Relaxed structures from a DFT study of interstitial H in amorphous Ga-Zn oxide (Ga:Zn = 1:5)

They can include metastable forms and reference structures, such as a clean host or a free molecule. Learned potentials proposed many of the starting structures, and made any amorphous part.

A periodic cell (Ga12HO78Zn60, charge +1), relaxed in HSE06:
151
Lattice="12.2873 0 0 0 12.2873 0 0 0 12.2873" pbc="T T T"
Zn 10.166 3.309 0.009
Zn 8.345 0.646 0.149
Zn 11.429 5.885 0.065
O 7.181 8.602 0.099
Zn 2.35 11.987 0.339
Zn 11.486 0.613 0.363
O 1.027 6.268 0.427
O 9.808 7.042 0.369
O 5.017 10.848 0.626
Zn 3.771 9.525 0.653
O 3.664 1.086 0.891
O 8.764 2.365 0.984
O 1.747 3.399 1.116
Zn 8.774 5.5 1.08
O 4.188 6.031 1.06
O 12.281 8.793 1.153
Zn 2.438 5.181 1.288
Zn 9.224 10.268 1.297
O 10.713 4.654 1.435
O 7.725 11.525 1.368
O 10.689 11.466 1.409
Zn 5.525 4.701 1.686
Zn 1.48 7.633 1.733
Zn 10.693 7.886 1.9
Zn 7.223 7.973 1.929
O 7.175 5.899 2.012
Zn 4.686 12.11 1.999
Zn 0 3.366 2.053
O 3.076 8.576 2.064
Zn 12.186 10.466 2.119
O 1.659 11.34 2.075
O 11.812 1.513 2.153
Zn 2.964 2.315 2.216
O 9.048 8.787 2.559
Zn 4.288 7.159 2.756
Zn 8.591 2.587 2.945
O 4.377 3.508 2.937
O 5.932 0.897 3.032
Zn 10.46 0.233 3.083
O 2.324 6.19 3.107
O 5.776 8.394 3.085
Zn 0.862 0.446 3.228
Ga 7.371 12.029 3.159
Zn 2.453 9.992 3.271
Zn 10.74 4.984 3.487
O 8.769 0.76 3.679
O 7.049 3.522 3.699
O 0.34 4.348 3.702
O 10.969 6.915 3.653
O 4.032 11.097 3.663
O 2.287 1.557 3.913
Ga 5.599 2.462 3.933
Zn 6.865 5.396 3.947
O 11.822 11.36 3.87
O 9.983 3.366 4.066
Zn 3.444 4.86 4.112
Zn 0.704 6.301 4.176
Ga 5.257 9.775 4.161
Zn 9.48 8.112 4.329
O 6.897 10.658 4.321
O 5.013 5.964 4.357
H 7.11 7.579 4.438
O 1.412 8.964 4.523
O 7.817 6.968 4.727
Zn 1.17 2.988 4.807
Zn 3.264 0.187 5.011
Zn 0.408 10.373 5.308
O 4.954 2.004 5.625
Ga 10.348 2.47 5.58
O 4.498 8.847 5.584
O 2.646 4.031 5.669
Zn 4.875 6.934 6.034
O 1.264 12.119 5.969
O 12.135 2.365 6.083
O 0.584 6.413 6.067
Zn 2.369 8.351 6.08
O 9.118 8.917 6.132
Zn 7.602 10.299 6.064
O 10.175 0.676 6.24
O 4.193 11.587 6.548
O 8.79 2.845 6.578
Ga 3.785 2.971 6.709
Ga 11.897 0.237 6.807
Zn 11.228 6.534 6.785
Zn 8.083 7.105 6.757
Zn 5.6 0.549 6.944
O 11.635 10.627 6.936
O 7.402 12.064 6.939
Zn 1.904 5.35 7.015
O 3.167 6.839 7.093
Ga 8.646 1.066 7.239
O 9.552 5.893 7.332
O 6.318 6.655 7.307
Zn 4.687 9.811 7.297
Ga 10.247 9.597 7.446
Zn 2.408 11.542 7.432
O 2.069 9.593 7.548
O 2.695 1.788 7.577
O 6.68 9.416 7.622
Zn 0.865 2.473 7.814
Ga 9.067 4.116 7.91
O 4.339 4.098 8.016
O 11.216 8.125 8.061
Zn 5.908 5.04 8.377
O 1.248 4.244 8.542
O 12.082 0.923 8.574
Zn 0.517 9.221 8.602
O 10.541 3.425 8.703
O 5.46 1.084 8.807
O 9.448 10.511 8.807
Zn 7.511 10.598 8.811
O 7.594 4.321 8.89
Zn 6.093 7.879 8.912
O 8.531 1.294 9.043
Zn 3.179 7.404 8.959
O 4.422 8.934 9.092
Zn 3.584 1.197 9.264
Zn 10.409 6.984 9.396
O 2.586 11.8 9.357
Zn 3.038 4.118 9.478
Zn 10.446 1.72 9.685
Zn 11.923 4.261 9.702
Ga 6.911 0.847 9.866
O 8.649 7.392 9.93
Zn 3.05 9.994 9.943
Zn 0.759 12.149 9.937
O 1.556 8.303 10.037
O 5.958 6.314 10.094
O 12.017 10.447 10.182
Zn 7.789 5.635 10.3
O 3.109 5.893 10.285
O 11.718 6.049 10.41
Ga 10.221 10.928 10.449
O 7.173 11.373 10.468
O 3.098 2.546 10.643
Zn 1.358 6.542 10.814
O 10.063 0.375 11.172
O 11.732 2.989 11.23
O 6.65 1.529 11.542
Zn 4.734 5.774 11.471
Ga 8.752 8.171 11.578
Zn 0.649 9.372 11.595
O 0.889 0.603 11.721
Zn 1.382 2.495 11.683
O 8.67 4.576 11.654
O 9.639 9.75 11.703
O 2.413 10.21 11.77
Zn 4.645 2.21 11.905
Zn 7.32 3.271 12.014
Zn 6.664 10.49 12.121
O 5.507 3.945 12.183

A periodic cell (Ga12HO78Zn60, charge +1), relaxed in r2SCAN:
151
Lattice="12.2873 0 0 0 12.2873 0 0 0 12.2873" pbc="T T T"
Zn 11.437 5.646 0.004
O 7.105 8.579 0.039
Zn 8.313 0.582 0.117
Zn 10.166 3.302 0.053
O 9.809 7.006 0.238
Zn 2.244 12.12 0.34
Zn 11.414 0.663 0.407
O 0.991 6.223 0.444
O 4.959 10.925 0.543
Zn 3.674 9.651 0.643
O 3.603 1.152 0.91
O 8.801 2.284 0.919
O 4.173 5.984 1.031
O 12.164 8.913 1.017
Zn 8.771 5.533 1.104
O 1.658 3.432 1.316
Zn 9.191 10.246 1.306
O 7.665 11.487 1.347
Zn 2.413 5.186 1.388
O 10.592 11.524 1.417
O 10.578 4.704 1.562
Zn 1.298 7.708 1.566
Zn 5.577 4.692 1.723
Zn 10.667 7.841 1.755
Zn 7.129 7.994 1.922
O 2.872 8.619 1.933
O 7.148 5.978 1.967
Zn 4.639 12.141 1.97
Zn 12.122 10.518 2.083
O 1.59 11.417 2.068
O 11.745 1.555 2.2
Zn 12.118 3.459 2.246
Zn 2.931 2.344 2.304
O 8.977 8.719 2.492
Zn 4.13 7.219 2.583
Zn 8.639 2.577 2.872
O 4.388 3.502 2.945
O 5.544 8.45 2.881
Zn 10.405 0.247 3.132
O 5.881 0.862 3.057
Ga 7.328 12 3.145
O 2.505 6.173 3.212
Zn 2.371 10.014 3.231
Zn 0.808 0.507 3.26
O 7.053 3.545 3.42
O 11.217 7.082 3.487
O 3.966 11.095 3.618
O 8.699 0.762 3.69
Zn 10.518 5.18 3.701
Ga 5.651 2.485 3.908
O 0.227 4.497 3.853
Zn 7.16 5.454 3.907
O 11.785 11.363 3.86
O 2.247 1.581 3.984
O 10.03 3.319 4.008
Zn 0.761 6.425 4.11
Ga 5.205 9.77 4.097
Zn 3.651 4.892 4.18
Zn 9.53 8 4.216
O 6.877 10.58 4.273
O 1.426 8.945 4.511
O 5.329 5.777 4.574
O 8.781 6.217 4.661
Zn 1.163 3.105 4.822
Zn 3.172 0.13 4.993
Zn 0.372 10.328 5.264
Ga 10.349 2.459 5.545
O 4.559 8.88 5.582
O 5.084 2.076 5.655
O 2.705 4.05 5.67
Zn 4.872 7.029 5.937
Zn 7.51 10.097 6.022
O 1.248 12.066 5.953
O 12.134 2.351 6.074
O 0.76 6.562 6.084
Zn 2.212 8.25 6.136
O 9.076 8.79 6.075
O 10.153 0.643 6.177
H 6.468 5.595 6.217
Zn 8.454 6.808 6.509
O 4.156 11.573 6.522
O 8.818 2.827 6.606
Ga 3.825 2.961 6.707
Ga 11.875 0.202 6.769
Zn 5.572 0.522 6.905
O 6.59 6.259 6.926
Zn 11.435 6.474 6.907
O 11.598 10.586 6.881
O 7.356 11.932 6.9
Zn 2.034 5.365 7.013
Ga 8.59 0.985 7.139
O 3.295 6.871 7.137
Zn 4.603 9.784 7.324
Ga 10.207 9.537 7.382
Zn 2.384 11.547 7.442
O 2.691 1.795 7.562
O 9.794 5.777 7.568
O 2.095 9.573 7.562
O 6.636 9.274 7.662
Zn 0.853 2.465 7.798
Ga 9.112 4.012 8.019
O 4.309 4.12 8.041
O 11.216 8.125 8.064
O 12.047 0.899 8.534
O 1.223 4.263 8.487
Zn 5.896 4.988 8.454
Zn 0.505 9.239 8.599
O 9.417 10.49 8.741
Zn 7.482 10.631 8.709
O 5.403 1.087 8.767
O 10.533 3.309 8.905
O 7.602 4.298 8.937
O 8.439 1.222 8.95
Zn 3.225 7.444 9.01
Zn 6.211 8.042 9.155
O 4.441 8.994 9.18
Zn 3.541 1.244 9.287
Zn 10.311 6.95 9.363
O 2.548 11.843 9.352
Zn 2.982 4.141 9.494
Zn 10.32 1.544 9.58
Zn 11.942 4.306 9.702
Ga 6.834 0.814 9.848
O 8.526 7.439 9.872
O 5.929 6.332 9.995
Zn 3.045 10.056 9.987
Zn 0.73 12.206 9.954
O 1.578 8.358 10.058
O 11.988 10.489 10.118
Zn 7.795 5.64 10.329
O 3.08 5.919 10.294
O 11.71 6.128 10.352
Ga 10.181 10.898 10.395
O 7.117 11.333 10.413
O 3.047 2.592 10.681
Zn 1.315 6.594 10.824
O 10.034 0.36 11.125
O 6.615 1.509 11.53
O 11.873 3.519 11.518
Zn 4.713 5.748 11.453
Zn 0.597 9.44 11.54
Ga 8.713 8.171 11.558
O 0.778 0.765 11.703
O 8.648 4.57 11.67
O 9.575 9.773 11.684
Zn 1.362 2.648 11.821
O 2.312 10.366 11.756
Zn 4.609 2.256 11.936
Zn 7.323 3.242 11.982
Zn 6.612 10.464 12.086
O 5.523 3.967 12.162

A periodic cell (Ga12HO78Zn60, charge +1), relaxed in HSE06:
151
Lattice="12.2873 0 0 0 12.2873 0 0 0 12.2873" pbc="T T T"
Zn 11.44 5.647 0.006
Zn 8.306 0.589 0.117
Zn 10.144 3.329 0.052
O 7.116 8.581 0.056
O 9.811 7.01 0.246
Zn 2.243 12.132 0.336
Zn 11.411 0.659 0.396
O 0.989 6.23 0.457
Zn 3.648 9.659 0.607
O 4.974 10.889 0.596
O 3.614 1.15 0.912
O 8.796 2.285 0.918
O 4.171 5.987 1.018
O 12.156 8.925 1.012
Zn 8.764 5.546 1.101
O 1.679 3.433 1.312
Zn 9.181 10.248 1.3
O 7.668 11.495 1.348
Zn 2.408 5.197 1.404
O 10.591 11.518 1.405
O 10.574 4.707 1.563
Zn 1.274 7.723 1.567
Zn 5.572 4.704 1.715
Zn 10.664 7.85 1.76
Zn 7.125 7.991 1.935
O 2.853 8.632 1.912
O 7.147 5.971 1.992
Zn 4.638 12.14 1.982
Zn 12.125 10.533 2.075
O 1.598 11.412 2.06
O 11.747 1.555 2.183
Zn 12.13 3.457 2.22
Zn 2.952 2.353 2.305
Zn 4.106 7.245 2.534
O 8.984 8.723 2.498
Zn 8.649 2.561 2.882
O 5.543 8.414 2.921
O 4.406 3.511 2.952
Zn 10.411 0.247 3.112
O 5.882 0.858 3.072
Ga 7.326 11.998 3.145
Zn 0.811 0.51 3.238
O 2.529 6.172 3.227
Zn 2.381 10.014 3.232
O 7.069 3.525 3.436
O 11.237 7.08 3.478
O 3.97 11.087 3.631
O 8.704 0.742 3.684
Zn 10.533 5.169 3.684
O 0.237 4.48 3.834
O 11.79 11.374 3.848
Ga 5.662 2.485 3.913
Zn 7.178 5.424 3.927
O 2.249 1.576 3.973
O 10.038 3.31 4.015
Zn 0.769 6.389 4.12
Ga 5.207 9.764 4.098
Zn 3.689 4.902 4.194
Zn 9.54 7.988 4.215
O 6.875 10.574 4.263
O 1.433 8.968 4.526
O 5.38 5.702 4.703
O 8.803 6.21 4.663
Zn 1.174 3.1 4.822
Zn 3.172 0.132 4.998
Zn 0.357 10.344 5.254
Ga 10.36 2.469 5.553
O 4.574 8.888 5.589
O 5.087 2.082 5.654
O 2.712 4.053 5.667
Zn 4.849 7.044 5.947
Zn 7.518 10.099 6.013
O 1.234 12.075 5.959
O 12.136 2.371 6.075
O 0.753 6.553 6.085
O 9.08 8.788 6.074
O 10.159 0.66 6.178
H 6.397 5.682 6.19
Zn 2.178 8.253 6.159
Zn 8.453 6.785 6.505
O 4.151 11.576 6.532
O 8.833 2.832 6.614
Ga 3.835 2.974 6.701
Ga 11.865 0.193 6.774
Zn 5.571 0.527 6.899
O 6.601 6.275 6.948
Zn 11.432 6.485 6.916
O 11.573 10.588 6.864
O 7.362 11.944 6.879
Zn 2.029 5.356 7.01
Ga 8.591 0.993 7.124
O 3.276 6.874 7.142
Zn 4.632 9.794 7.322
Ga 10.201 9.534 7.38
Zn 2.374 11.527 7.43
O 2.701 1.811 7.548
O 9.798 5.768 7.574
O 2.062 9.569 7.589
O 6.643 9.298 7.671
Zn 0.862 2.459 7.784
Ga 9.115 4.01 8.028
O 4.32 4.117 8.04
O 11.204 8.125 8.067
Zn 5.914 4.989 8.427
O 12.043 0.896 8.527
O 1.218 4.255 8.491
Zn 0.482 9.227 8.629
O 9.426 10.483 8.745
Zn 7.501 10.66 8.699
O 5.409 1.084 8.763
O 8.437 1.199 8.935
O 10.52 3.308 8.927
O 7.606 4.286 8.94
Zn 3.222 7.438 9.016
Zn 6.2 8.04 9.136
O 4.432 8.989 9.17
Zn 3.543 1.242 9.262
O 2.536 11.852 9.334
Zn 10.311 6.942 9.367
Zn 2.984 4.132 9.479
Zn 10.315 1.527 9.558
Zn 11.939 4.294 9.713
Ga 6.833 0.814 9.842
O 8.536 7.428 9.895
Zn 3.018 10.057 9.942
O 5.924 6.334 9.983
Zn 0.727 12.207 9.951
O 1.569 8.35 10.078
O 11.98 10.493 10.123
Zn 7.781 5.637 10.32
O 3.074 5.908 10.292
O 11.713 6.119 10.352
Ga 10.177 10.894 10.399
O 7.097 11.335 10.407
O 3.052 2.584 10.672
Zn 1.316 6.582 10.832
O 10.032 0.355 11.116
Zn 4.71 5.739 11.44
O 6.617 1.512 11.516
O 11.87 3.519 11.536
Zn 0.602 9.453 11.541
Ga 8.713 8.168 11.568
O 0.777 0.768 11.698
O 8.628 4.579 11.678
O 9.564 9.771 11.678
O 2.315 10.386 11.726
Zn 1.366 2.647 11.823
Zn 4.608 2.256 11.925
Zn 7.317 3.238 11.994
Zn 6.609 10.466 12.087
O 5.521 3.966 12.167

A periodic cell (Ga12HO78Zn60, charge +1), relaxed in r2SCAN:
151
Lattice="12.2873 0 0 0 12.2873 0 0 0 12.2873" pbc="T T T"
Zn 8.343 0.619 0.131
Zn 10.185 3.32 0.056
Zn 11.381 5.884 0.08
O 7.128 8.648 0.089
O 9.775 7.075 0.332
Zn 2.363 11.993 0.344
Zn 11.473 0.641 0.38
O 0.995 6.228 0.424
O 4.949 10.975 0.539
Zn 3.821 9.561 0.722
O 3.618 1.141 0.92
O 8.786 2.328 0.963
Zn 8.763 5.544 1.126
O 4.182 5.993 1.054
O 12.239 8.845 1.092
O 1.657 3.416 1.209
Zn 2.434 5.167 1.318
Zn 9.19 10.278 1.311
O 7.68 11.533 1.373
O 10.639 11.506 1.427
O 10.643 4.701 1.491
Zn 1.405 7.641 1.653
Zn 5.58 4.699 1.76
Zn 10.66 7.931 1.851
O 7.157 6.012 1.992
Zn 7.175 8.033 1.955
O 2.976 8.577 2.008
Zn 4.649 12.146 2.013
Zn 12.15 10.493 2.103
O 1.622 11.378 2.07
O 11.776 1.552 2.172
Zn 12.161 3.451 2.177
Zn 2.906 2.34 2.272
O 8.993 8.791 2.563
Zn 4.244 7.169 2.695
O 5.585 8.559 2.848
Zn 8.576 2.607 2.909
O 4.313 3.521 2.977
Zn 10.425 0.258 3.111
O 5.889 0.899 3.076
O 2.366 6.188 3.127
Zn 0.831 0.489 3.216
Zn 2.396 9.99 3.235
Ga 7.339 12.033 3.172
O 6.981 3.605 3.437
O 11.101 7.01 3.546
O 8.727 0.787 3.699
Zn 10.542 5.125 3.665
O 3.966 11.109 3.657
O 0.227 4.447 3.815
Ga 5.598 2.511 3.913
O 11.814 11.385 3.877
O 2.248 1.572 3.976
O 9.99 3.338 4.027
Zn 7.043 5.521 3.958
Zn 3.503 4.926 4.144
Zn 0.681 6.412 4.087
Ga 5.211 9.784 4.137
O 5.127 6.001 4.316
Zn 9.426 8.003 4.294
O 6.857 10.647 4.321
O 1.411 8.935 4.5
Zn 1.129 3.049 4.786
O 8.586 6.305 4.766
Zn 3.139 0.102 5.016
Zn 0.373 10.317 5.279
Ga 10.345 2.445 5.551
O 4.476 8.84 5.576
O 5.061 2.122 5.676
O 2.626 4.079 5.669
O 0.631 6.593 6.038
Zn 5.009 6.996 5.964
Zn 7.583 10.224 6.044
O 1.293 12.053 6.009
O 12.139 2.341 6.076
Zn 2.333 8.216 6.051
O 9.081 8.87 6.103
O 10.176 0.646 6.225
O 8.804 2.836 6.586
Ga 3.749 2.967 6.64
Zn 8.215 6.812 6.59
O 4.167 11.598 6.556
Ga 11.898 0.192 6.803
Zn 11.271 6.567 6.81
Zn 5.591 0.555 6.925
O 11.632 10.581 6.918
O 7.379 12.036 6.924
Zn 1.742 5.354 6.972
O 3.273 6.662 7.115
Ga 8.639 1.031 7.221
O 6.429 6.629 7.249
Zn 4.683 9.808 7.299
Ga 10.207 9.565 7.415
H 3.951 5.215 7.541
O 2.081 9.436 7.536
Zn 2.392 11.377 7.456
O 9.701 5.825 7.559
O 6.643 9.432 7.626
O 2.7 1.921 7.666
Zn 0.796 2.476 7.835
O 4.316 4.34 7.895
Ga 9.134 4.028 7.981
O 11.187 8.123 8.09
Zn 6.058 5.066 8.398
O 1.208 4.275 8.527
O 12.103 0.874 8.57
Zn 0.501 9.182 8.611
O 10.622 3.308 8.725
O 5.444 1.195 8.774
O 9.436 10.528 8.777
Zn 7.494 10.637 8.784
Zn 3.167 7.428 8.947
Zn 6.201 7.887 8.887
O 8.517 1.29 9.028
O 7.652 4.26 8.967
O 4.449 8.911 9.096
Zn 3.574 1.162 9.285
O 2.611 11.752 9.347
Zn 10.31 6.905 9.357
Zn 2.918 4.097 9.548
Zn 10.44 1.648 9.703
Zn 11.901 4.264 9.763
Ga 6.882 0.881 9.855
O 8.556 7.421 9.91
Zn 0.784 12.132 9.949
O 1.571 8.292 10.048
Zn 3.143 9.972 10.031
O 5.949 6.286 10.058
O 12.025 10.437 10.16
O 3.097 5.877 10.269
Zn 7.791 5.638 10.371
O 11.675 6.059 10.416
Ga 10.225 10.908 10.424
O 7.123 11.399 10.444
O 3.087 2.542 10.664
Zn 1.33 6.537 10.815
O 10.068 0.358 11.165
O 11.754 3.013 11.291
O 6.632 1.539 11.548
Zn 4.736 5.753 11.476
Ga 8.697 8.204 11.563
Zn 0.659 9.385 11.582
O 0.883 0.604 11.726
O 8.678 4.585 11.696
O 9.6 9.782 11.703
Zn 1.369 2.503 11.776
O 2.42 10.217 11.793
Zn 4.649 2.228 11.951
Zn 7.334 3.268 12.049
Zn 6.623 10.522 12.111
O 5.524 3.954 12.22

A periodic cell (Ga12HO78Zn60, charge +1), relaxed in HSE06:
151
Lattice="12.2873 0 0 0 12.2873 0 0 0 12.2873" pbc="T T T"
Zn 8.332 0.629 0.138
Zn 10.17 3.327 0.051
Zn 11.39 5.887 0.072
O 7.146 8.652 0.095
O 9.79 7.077 0.342
Zn 2.365 11.988 0.342
Zn 11.476 0.636 0.367
O 1 6.236 0.425
O 4.956 10.953 0.563
Zn 3.813 9.548 0.699
O 3.63 1.13 0.919
O 8.776 2.333 0.967
Zn 8.763 5.554 1.107
O 4.187 5.992 1.061
O 12.249 8.838 1.109
O 1.692 3.411 1.192
Zn 2.434 5.176 1.317
Zn 9.185 10.283 1.307
O 7.682 11.539 1.378
O 10.644 11.5 1.415
O 10.656 4.694 1.48
Zn 1.411 7.634 1.679
Zn 5.579 4.7 1.766
Zn 10.666 7.927 1.87
O 7.165 6.009 1.994
Zn 7.181 8.033 1.959
O 2.986 8.574 2.006
Zn 4.656 12.14 2.019
Zn 12.2 3.435 2.127
Zn 12.152 10.498 2.099
O 1.629 11.365 2.066
O 11.782 1.547 2.156
Zn 2.924 2.332 2.267
O 9.007 8.797 2.565
Zn 4.252 7.172 2.695
Zn 8.57 2.6 2.924
O 5.598 8.553 2.867
O 4.314 3.518 2.987
Zn 10.429 0.26 3.09
O 5.889 0.897 3.091
O 2.342 6.195 3.122
Zn 0.831 0.481 3.197
Zn 2.41 9.981 3.233
Ga 7.338 12.034 3.177
O 6.974 3.605 3.44
Zn 10.595 5.08 3.598
O 11.089 6.979 3.554
O 8.731 0.776 3.69
O 3.972 11.102 3.665
O 0.251 4.407 3.781
Ga 5.6 2.513 3.917
O 11.813 11.391 3.869
O 2.248 1.559 3.964
O 9.981 3.338 4.043
Zn 7.029 5.523 3.958
Zn 3.489 4.929 4.132
Zn 0.669 6.368 4.108
Ga 5.216 9.782 4.139
O 5.105 6.002 4.315
Zn 9.407 7.992 4.295
O 6.854 10.651 4.322
O 1.419 8.959 4.519
Zn 1.138 3.027 4.789
O 8.512 6.357 4.797
Zn 3.137 0.091 5.014
Zn 0.363 10.336 5.274
Ga 10.348 2.459 5.563
O 4.479 8.845 5.58
O 5.073 2.143 5.681
O 2.626 4.077 5.665
O 0.609 6.561 6.042
Zn 4.997 6.996 5.964
Zn 7.591 10.232 6.042
O 1.28 12.069 6.013
O 12.134 2.359 6.082
Zn 2.341 8.24 6.064
O 9.092 8.892 6.11
O 10.178 0.665 6.23
O 8.808 2.843 6.594
Ga 3.757 2.982 6.634
Zn 8.193 6.831 6.619
O 4.165 11.604 6.561
Ga 11.89 0.194 6.807
Zn 11.25 6.585 6.807
Zn 5.591 0.562 6.921
O 11.623 10.593 6.913
O 7.383 12.048 6.912
Zn 1.74 5.347 6.972
O 3.261 6.663 7.118
Ga 8.634 1.042 7.21
O 6.404 6.644 7.267
Zn 4.701 9.814 7.295
Ga 10.211 9.575 7.419
Zn 2.387 11.379 7.445
H 3.942 5.224 7.539
O 9.689 5.829 7.567
O 2.069 9.445 7.555
O 6.65 9.446 7.634
O 2.714 1.934 7.656
Zn 0.809 2.469 7.826
O 4.309 4.354 7.885
Ga 9.124 4.036 7.985
O 11.182 8.13 8.089
Zn 6.045 5.081 8.41
O 1.202 4.265 8.531
O 12.1 0.877 8.566
Zn 0.495 9.173 8.628
O 10.595 3.313 8.746
O 5.449 1.191 8.771
O 9.45 10.527 8.787
Zn 7.516 10.655 8.777
Zn 6.177 7.896 8.892
O 8.509 1.275 9.016
O 7.639 4.263 8.957
Zn 3.162 7.423 8.953
O 4.438 8.91 9.09
Zn 3.579 1.163 9.269
O 2.602 11.763 9.336
Zn 10.32 6.904 9.357
Zn 2.917 4.092 9.535
Zn 10.424 1.63 9.678
Zn 11.895 4.245 9.77
Ga 6.88 0.878 9.851
O 8.578 7.412 9.936
Zn 0.779 12.13 9.948
Zn 3.122 9.981 9.999
O 5.949 6.293 10.07
O 1.566 8.282 10.055
O 12.026 10.435 10.171
O 3.098 5.867 10.271
Zn 7.791 5.639 10.359
O 11.681 6.048 10.41
Ga 10.231 10.905 10.433
O 7.102 11.399 10.436
O 3.097 2.538 10.654
Zn 1.333 6.526 10.816
O 10.068 0.355 11.157
O 11.763 3.022 11.316
O 6.637 1.542 11.536
Zn 4.736 5.745 11.482
Ga 8.712 8.203 11.576
Zn 0.669 9.38 11.591
O 0.889 0.599 11.723
O 8.669 4.585 11.693
O 9.602 9.781 11.703
Zn 1.382 2.492 11.769
O 2.43 10.214 11.777
Zn 4.65 2.227 11.946
Zn 7.328 3.267 12.058
Zn 6.622 10.523 12.11
O 5.523 3.949 12.233

A periodic cell (Ga12HO78Zn60, charge -1), relaxed in r2SCAN:
151
Lattice="12.2873 0 0 0 12.2873 0 0 0 12.2873" pbc="T T T"
Zn 10.186 3.302 0.034
O 5.557 3.907 0.03
Zn 11.402 5.875 0.059
Zn 8.334 0.601 0.157
O 7.163 8.592 0.158
O 1.026 6.185 0.346
O 9.761 7.032 0.349
Zn 2.383 11.937 0.276
Zn 11.466 0.649 0.367
O 4.878 10.805 0.63
Zn 3.659 9.434 0.694
O 3.65 1.061 0.906
O 12.157 8.938 0.886
O 8.801 2.314 0.972
O 4.254 5.958 1.118
O 1.747 3.399 1.171
Zn 8.787 5.501 1.182
Zn 2.442 5.207 1.339
Zn 9.158 10.272 1.269
O 7.643 11.513 1.383
O 10.58 11.529 1.403
O 10.682 4.653 1.464
Zn 1.11 7.578 1.746
Zn 10.666 7.96 1.815
Zn 5.632 4.669 1.869
Zn 7.112 7.931 1.993
O 2.784 8.454 1.981
Zn 12.139 10.501 1.985
O 1.638 11.331 2.022
Zn 4.617 12.056 2.039
Zn 12.268 3.378 2.099
O 11.797 1.508 2.17
Zn 2.953 2.305 2.239
O 7.263 5.961 2.205
O 9.015 8.767 2.545
Zn 4.145 7.126 2.763
O 5.5 8.495 2.825
Zn 8.636 2.648 2.935
O 11.899 6.96 2.876
O 4.348 3.443 2.994
Zn 10.429 0.24 3.12
O 5.849 0.828 3.116
Zn 0.856 0.429 3.19
O 2.516 6.034 3.199
Zn 2.358 9.915 3.21
Ga 7.331 12.016 3.195
O 6.984 3.561 3.469
Zn 10.9 5.182 3.47
O 8.725 0.793 3.658
O 3.941 11.024 3.657
O 0.391 4.308 3.752
O 11.807 11.312 3.81
O 2.279 1.513 3.927
Ga 5.612 2.45 3.952
O 10.037 3.447 4.029
Ga 5.208 9.719 4.137
Zn 3.571 4.781 4.242
Zn 7.055 5.449 4.197
Zn 0.916 6.286 4.223
O 6.878 10.546 4.243
O 5.11 5.942 4.388
Zn 9.339 8.484 4.358
O 1.45 8.994 4.623
O 10.043 6.616 4.714
Zn 1.212 2.963 4.836
H 9.166 6.175 4.905
Zn 3.186 0.084 4.975
Zn 0.377 10.388 5.304
Ga 10.389 2.551 5.548
O 4.529 8.816 5.613
O 5.009 2.111 5.686
O 2.634 4.021 5.768
O 1.26 12.132 5.942
Zn 4.892 6.897 6.046
O 9.124 9.346 5.981
O 12.159 2.388 6.136
O 0.53 6.389 6.077
Zn 2.416 8.37 6.141
Zn 7.501 10.413 6.088
O 10.197 0.712 6.165
Zn 7.808 6.154 6.407
Zn 11.031 6.597 6.524
O 4.164 11.587 6.522
O 7.322 12.28 6.545
O 8.838 2.896 6.591
Ga 11.905 0.287 6.794
Ga 3.776 2.962 6.782
Zn 5.547 0.584 6.914
O 11.682 10.669 6.985
Ga 8.618 1.081 7.115
Zn 1.815 5.371 7.063
O 3.156 6.816 7.114
Zn 4.666 9.819 7.323
O 6.248 6.589 7.417
Ga 10.213 9.675 7.398
O 9.526 5.802 7.534
Zn 2.399 11.626 7.451
O 2.676 1.754 7.63
O 6.64 9.517 7.646
O 2.137 9.647 7.611
Zn 0.859 2.494 7.886
O 11.122 8.136 7.926
Ga 9.07 4.032 8.05
O 4.327 4.016 8.151
Zn 5.859 4.993 8.53
Zn 0.473 9.171 8.487
O 12.077 0.922 8.583
O 1.229 4.254 8.617
O 5.439 0.981 8.816
O 9.406 10.534 8.803
O 8.494 1.179 8.946
O 10.529 3.328 8.851
Zn 6.187 7.849 8.933
O 7.56 4.226 9.007
Zn 3.242 7.335 8.994
Zn 7.497 10.372 9.025
O 4.467 8.874 9.107
Zn 10.259 6.891 9.194
Zn 3.594 1.206 9.336
O 2.593 11.817 9.38
Zn 10.382 1.598 9.65
Zn 3.002 4.12 9.576
Zn 11.896 4.274 9.786
Zn 3.025 9.95 9.842
Ga 6.907 0.778 9.855
O 8.528 7.434 9.902
O 1.519 8.257 9.928
Zn 0.758 12.138 9.937
O 12.004 10.447 10.091
O 5.948 6.271 10.173
O 3.114 5.892 10.346
Zn 7.791 5.623 10.364
O 11.599 6.096 10.365
Ga 10.23 10.9 10.435
O 7.168 11.329 10.568
O 3.116 2.536 10.716
Zn 1.291 6.53 10.759
O 10.058 0.358 11.153
O 11.806 3.058 11.348
O 6.672 1.513 11.52
Zn 0.66 9.347 11.466
Zn 4.752 5.74 11.567
Ga 8.71 8.152 11.575
O 0.877 0.59 11.729
O 8.674 4.588 11.724
O 9.568 9.761 11.684
O 2.42 10.18 11.681
Zn 1.399 2.493 11.753
Zn 4.669 2.212 11.988
Zn 7.348 3.248 12.047
Zn 6.564 10.446 12.209
